Relaxed structures: F-43m InSb(110) on P-43m Cu3NbSe4(110)

3 cells of InSb(110) on 2 of Cu3NbSe4(110), with [1-1-2] along [1-10]; the film is strained by −0.5% and −0.5% in the plane and +0.5% along its normal. The learned potential PET-MAD placed the film on the substrate, for up to three pairs of terminations. DFT then relaxed up to 6 Å on each side of the interface, with the rest of the substrate held and the rest of the film rigid, and the same atoms of each slab alone.

The interface (36 Cu, 30 In, 12 Nb, 30 Sb and 48 Se atoms), relaxed in r2SCAN+rVV10:
156
Lattice="0 7.9511 0 -11.2445 0 0 0 0 60.48" pbc="T T F"
Se -6.949 0.237 6.866
Se -1.327 0.237 6.866
Cu -8.191 2.118 7.36
Cu -2.569 2.118 7.36
Se -9.848 5.998 8.837
Se -4.226 5.998 8.837
Nb -8.432 7.944 8.836
Nb -2.81 7.944 8.836
Cu -11.239 0.035 8.884
Cu -5.616 0.035 8.884
Se -9.861 2.058 8.975
Se -4.239 2.058 8.975
Cu -8.485 5.951 10.833
Cu -2.863 5.951 10.833
Cu -8.393 1.959 10.896
Cu -2.77 1.959 10.896
Se -7.019 3.978 10.851
Se -1.397 3.978 10.851
Se -7.037 7.911 10.85
Se -1.414 7.911 10.85
Se -9.848 1.975 12.848
Se -4.226 1.975 12.848
Nb -8.433 3.976 12.848
Cu -5.622 3.976 12.848
Nb -2.811 3.976 12.848
Cu 0 3.976 12.848
Se -9.848 5.976 12.848
Se -4.226 5.976 12.848
Se -7.019 0 14.823
Se -1.397 0 14.823
Cu -8.433 1.988 14.836
Cu -2.811 1.988 14.836
Se -7.019 3.976 14.848
Se -1.397 3.976 14.848
Cu -8.433 5.963 14.836
Cu -2.811 5.963 14.836
Nb -8.433 0 16.823
Cu -5.622 0 16.823
Nb -2.811 0 16.823
Cu 0 0 16.823
Se -9.848 2 16.823
Se -4.226 2 16.823
Se -9.848 5.951 16.823
Se -4.226 5.951 16.823
Se -7.019 0 18.823
Se -1.397 0 18.823
Cu -8.433 1.988 18.811
Cu -2.811 1.988 18.811
Se -7.019 3.976 18.799
Se -1.397 3.976 18.799
Cu -8.433 5.963 18.811
Cu -2.811 5.963 18.811
Se -9.848 1.975 20.799
Se -4.226 1.975 20.799
Nb -8.433 3.976 20.799
Cu -5.622 3.976 20.799
Nb -2.811 3.976 20.799
Cu 0 3.976 20.799
Se -9.848 5.976 20.799
Se -4.226 5.976 20.799
Se -7.019 0 22.774
Se -1.397 0 22.774
Cu -8.433 1.988 22.787
Cu -2.811 1.988 22.787
Se -7.019 3.976 22.799
Se -1.397 3.976 22.799
Cu -8.433 5.963 22.787
Cu -2.811 5.963 22.787
Nb -8.433 0 24.774
Cu -5.622 0 24.774
Nb -2.811 0 24.774
Cu 0 0 24.774
Se -9.848 2 24.774
Se -4.226 2 24.774
Se -9.848 5.951 24.774
Se -4.226 5.951 24.774
Cu -2.865 1.942 26.743
Se -1.31 3.812 26.733
Se -7.084 4.079 26.683
Cu -2.625 5.863 26.68
Se -7.035 0.01 26.78
Cu -8.412 2.033 26.804
Cu -8.528 6.001 26.776
Se -1.375 7.943 26.759
Cu -5.508 4.263 28.523
Se -4.408 2.093 28.611
Se -10.072 5.93 28.647
Cu -11.162 3.734 28.749
Nb -2.765 3.846 28.712
Se -3.861 6.052 28.746
Nb -8.335 4.146 28.798
Se -9.509 2.019 28.945
Se -6.709 5.183 30.415
Cu -2.482 5.722 30.642
Se -1.433 3.603 30.766
Cu -8.992 5.954 30.768
Sb -5.666 1.504 32.129
Sb -1.796 7.268 32.43
Sb -9.448 4.122 32.468
In -2.934 1.892 32.631
In -6.652 4.001 32.901
In -10.333 6.854 32.937
In -6.362 0.607 34.721
Sb -5.6 5.819 34.805
In -2.78 5.987 34.775
Sb -9.23 0.615 34.857
Sb -1.949 3.286 34.861
In -10.417 3.216 34.95
Sb -5.585 1.89 37.155
In -2.767 1.901 37.154
Sb -9.333 4.541 37.155
In -6.515 4.551 37.154
In -10.264 7.202 37.154
Sb -1.837 7.191 37.155
Sb -9.333 0.565 39.475
In -6.515 0.576 39.474
In -10.264 3.226 39.474
Sb -1.837 3.215 39.475
Sb -5.585 5.866 39.475
In -2.767 5.877 39.474
Sb -5.585 1.89 41.795
In -2.767 1.901 41.794
Sb -9.333 4.541 41.795
In -6.515 4.551 41.794
In -10.264 7.202 41.794
Sb -1.837 7.191 41.795
Sb -9.333 0.565 44.115
In -6.515 0.576 44.115
In -10.264 3.226 44.115
Sb -1.837 3.215 44.115
Sb -5.585 5.866 44.115
In -2.767 5.877 44.115
Sb -5.585 1.89 46.436
In -2.767 1.901 46.435
Sb -9.333 4.541 46.436
In -6.515 4.551 46.435
In -10.264 7.202 46.435
Sb -1.837 7.191 46.436
Sb -9.333 0.565 48.756
In -6.515 0.576 48.755
In -10.264 3.226 48.755
Sb -1.837 3.215 48.756
Sb -5.585 5.866 48.756
In -2.767 5.877 48.755
Sb -5.564 1.931 51.041
Sb -9.312 4.582 51.041
Sb -1.816 7.232 51.041
In -2.74 1.949 51.136
In -6.488 4.6 51.136
In -10.236 7.25 51.136
In -6.786 0.183 52.835
In -10.534 2.833 52.835
In -3.038 5.484 52.835
Sb -9.453 0.389 53.653
Sb -1.957 3.039 53.653
Sb -5.705 5.69 53.653

The strained slab of F-43m InSb(110) alone (30 In and 30 Sb atoms), relaxed in r2SCAN+rVV10:
60
Lattice="0 7.9511 0 -11.2445 0 0 0 0 34.56" pbc="T T F"
Sb -5.713 1.697 6.57
Sb -9.462 4.347 6.57
Sb -1.966 6.997 6.57
In -3.042 1.499 7.398
In -6.79 4.15 7.399
In -10.539 6.8 7.398
In -6.48 0.618 9.086
In -10.229 3.269 9.086
In -2.732 5.919 9.085
Sb -9.307 0.595 9.202
Sb -1.811 3.246 9.201
Sb -5.559 5.896 9.202
Sb -5.595 1.877 11.479
In -2.777 1.888 11.478
Sb -9.343 4.527 11.479
In -6.525 4.538 11.478
In -10.273 7.189 11.478
Sb -1.847 7.178 11.479
Sb -9.343 0.552 13.799
In -6.525 0.563 13.798
In -10.273 3.213 13.798
Sb -1.847 3.202 13.799
Sb -5.595 5.853 13.799
In -2.777 5.863 13.798
Sb -5.595 1.877 16.119
In -2.777 1.888 16.119
Sb -9.343 4.527 16.119
In -6.525 4.538 16.119
In -10.273 7.189 16.119
Sb -1.847 7.178 16.119
Sb -9.343 0.552 18.44
In -6.525 0.563 18.439
In -10.273 3.213 18.439
Sb -1.847 3.202 18.44
Sb -5.595 5.853 18.44
In -2.777 5.863 18.439
Sb -5.595 1.877 20.76
In -2.777 1.888 20.759
Sb -9.343 4.527 20.76
In -6.525 4.538 20.759
In -10.273 7.189 20.759
Sb -1.847 7.178 20.76
Sb -9.343 0.552 23.08
In -6.525 0.563 23.079
In -10.273 3.213 23.079
Sb -1.847 3.202 23.08
Sb -5.595 5.853 23.08
In -2.777 5.863 23.079
Sb -5.574 1.918 25.365
Sb -9.322 4.568 25.365
Sb -1.826 7.218 25.365
In -2.75 1.936 25.46
In -6.498 4.586 25.46
In -10.246 7.237 25.46
In -6.796 0.17 27.159
In -10.544 2.82 27.159
In -3.048 5.471 27.159
Sb -9.463 0.376 27.978
Sb -1.967 3.026 27.978
Sb -5.715 5.676 27.978
